Relaxed structures from a DFT study of Gd on Zn's site in Zn2SnO4 (P4122)

They can include metastable forms and reference structures, such as a clean host or a free molecule. Learned potentials proposed many of the starting structures, and made any amorphous part.

A periodic cell (GdO64Sn16Zn31, net moment 1 μB), relaxed in DD-RSH-CAM:
112
Lattice="6.133 6.133 -8.6148 6.133 -6.133 -8.6148 -6.133 6.133 -8.6148" pbc="T T T"
Zn 4.65 6.093 -23.727
O 4.544 3.199 -21.649
O 4.567 6.042 -21.597
Zn 6.098 4.645 -21.511
O 7.732 3.156 -21.423
Zn 4.56 7.68 -20.454
O 2.931 4.541 -19.49
Sn 7.574 3.047 -19.375
O 6.215 4.532 -19.42
O 2.933 1.589 -19.321
O 6.213 1.567 -19.338
O 9.058 1.575 -19.289
O 2.93 7.726 -19.283
Zn 4.579 4.587 -18.31
O 1.592 0.106 -17.25
O 7.706 0.076 -17.285
Sn 3.11 1.445 -17.305
O 1.61 2.915 -17.335
O 7.714 2.919 -17.334
O 1.581 6.225 -17.289
O 1.597 9.059 -17.34
O 4.574 0.078 -17.204
O 10.67 0.077 -17.203
Zn 6.146 1.383 -17.232
Sn 9.186 1.437 -17.248
O 4.559 6.222 -17.182
Sn 3.07 7.581 -17.235
O 4.559 2.937 -17.147
Zn 1.546 4.6 -16.182
Zn 7.675 4.584 -16.172
Zn 1.552 10.688 -16.17
O 3.309 1.561 -15.257
O -0.223 1.559 -15.219
O 9.295 1.594 -15.2
O 3.214 7.716 -15.185
Zn 4.769 -0.015 -15.093
O 6.059 1.58 -15.133
Sn 4.728 3.086 -15.101
Zn -1.381 6.134 -15.083
Zn 4.746 6.148 -15.082
O -0.082 7.707 -15.134
Sn -1.441 9.196 -15.087
O 3.196 -1.602 -14.954
O 9.337 -1.593 -14.974
O -0.09 4.509 -15.035
O 3.18 4.493 -14.964
O 6.053 4.577 -15.025
O -0.086 10.696 -15.027
Gd 1.537 1.53 -14.005
Zn 7.677 1.551 -13.996
Zn 1.556 7.672 -14.012
O -1.597 3.191 -13.055
O 4.569 -2.96 -13.027
O 4.514 -0.094 -12.974
O 4.499 3.175 -13.045
O -1.575 6.04 -12.991
O 4.581 6.049 -12.984
Sn 3.097 -1.537 -12.891
Zn 6.139 -1.386 -12.926
Sn 9.2 -1.446 -12.921
O 7.712 -0.087 -12.874
Sn 3.092 4.723 -12.908
Zn 6.153 4.743 -12.926
Zn -0.011 4.764 -12.915
O 1.585 6.054 -12.876
O 7.731 -2.925 -12.825
O 1.564 -0.227 -12.789
O 7.721 3.21 -12.824
O 1.567 3.304 -12.751
Zn -1.537 7.676 -11.868
Zn 4.605 1.541 -11.827
Zn 4.59 7.67 -11.838
O 2.938 -1.629 -10.853
O -3.203 4.542 -10.876
O 2.941 4.555 -10.862
Sn 7.583 -3.063 -10.778
O 6.223 -1.578 -10.826
Zn 7.534 -0.001 -10.771
O 0.111 1.588 -10.758
Sn 7.586 3.066 -10.775
O 0.083 4.569 -10.805
O 6.226 4.555 -10.826
Zn 1.389 6.141 -10.777
O 6.231 -4.56 -10.725
Zn 1.386 -0.034 -10.717
O 2.921 1.606 -10.674
O 6.23 1.576 -10.721
Sn 1.45 3.105 -10.703
Zn 4.589 -1.548 -9.697
Zn -1.552 4.576 -9.697
Zn 4.591 4.573 -9.698
Zn 6.103 -4.75 -8.678
O 1.578 0.092 -8.669
O 1.594 2.928 -8.687
O 4.559 0.085 -8.567
Zn -0.001 1.395 -8.617
Sn 3.074 1.445 -8.617
Zn 6.136 1.397 -8.623
O 4.51 -3.2 -8.541
O -1.587 2.926 -8.518
O 4.546 2.925 -8.518
Zn 1.548 4.591 -7.526
O 3.212 1.594 -6.57
Sn 4.6 -3.041 -6.504
O -0.08 1.582 -6.52
Sn -1.442 3.062 -6.471
O 3.178 -1.569 -6.367
O -0.088 4.554 -6.404
Zn 1.556 1.551 -5.39
Sn 3.066 -1.446 -4.308
O 1.586 -0.084 -4.259
Zn 1.4 -0.007 -2.162
